Relaxed surfaces of HfC4Nb2Ti2As (P63/mmc)

Miller indices refer to the conventional cell with roughly a = 3.2 Å, c = 27.4 Å. A slab's termination, or an adsorbate's site, needn't be the most stable one. Unless it was free, the lattice is the bulk crystal's, which may come from another functional.

A (0001) slab with As beyond the crystal's formula (3 As, 8 C, 2 Hf, 4 Nb and 4 Ti atoms), relaxed in r2SCAN:
21
Lattice="3.2109 0 0 -1.6055 2.7807 0 0 0 42.4305" pbc="T T F"
As 1.605 0.927 7.287
Ti 0 1.854 9.312
C 0 0 10.403
Nb 1.605 0.927 11.715
C 0 1.854 13.002
Hf 0 0 14.373
C 1.605 0.927 15.704
Nb 0 1.854 17.006
C 0 0 18.308
Ti 1.605 0.927 19.394
As 0 1.854 21.215
Ti 1.605 0.927 23.037
C 0 0 24.123
Nb 0 1.854 25.425
C 1.605 0.927 26.727
Hf 0 0 28.057
C 0 1.854 29.428
Nb 1.605 0.927 30.715
C 0 0 32.028
Ti 0 1.854 33.119
As 1.605 0.927 35.144

A (0001) slab (4 As, 16 C, 4 Hf, 8 Nb and 8 Ti atoms), relaxed in r2SCAN:
40
Lattice="3.2109 0 0 0 5.5615 0 0 0 42.4305" pbc="T T F"
As 1.605 4.766 7.445
Ti 1.605 0.866 9.349
Ti 0 3.738 9.315
C 1.605 2.783 10.365
C 0 5.548 10.4
Nb 0 1.861 11.701
Nb 1.605 4.616 11.724
C 1.605 0.923 12.998
C 0 3.698 13.012
Hf 1.605 2.775 14.353
Hf 0 5.555 14.354
C 0 1.847 15.704
C 1.605 4.631 15.705
Nb 1.605 0.921 17.003
Nb 0 3.702 17.005
C 1.605 2.774 18.301
C 0 5.555 18.302
Ti 0 1.848 19.394
Ti 1.605 4.628 19.395
As 1.605 0.92 21.215
As 0 3.701 21.215
Ti 0 1.847 23.035
Ti 1.605 4.628 23.036
C 1.605 2.774 24.129
C 0 5.555 24.129
Nb 1.605 0.921 25.426
Nb 0 3.702 25.427
C 0 1.85 26.726
C 1.605 4.628 26.727
Hf 1.605 2.775 28.076
Hf 0 5.556 28.078
C 1.605 0.917 29.419
C 0 3.704 29.433
Nb 0 1.835 30.706
Nb 1.605 4.642 30.729
C 1.605 2.767 32.031
C 0 0.002 32.066
Ti 1.605 0.957 33.115
Ti 0 3.647 33.081
As 0 1.986 34.985
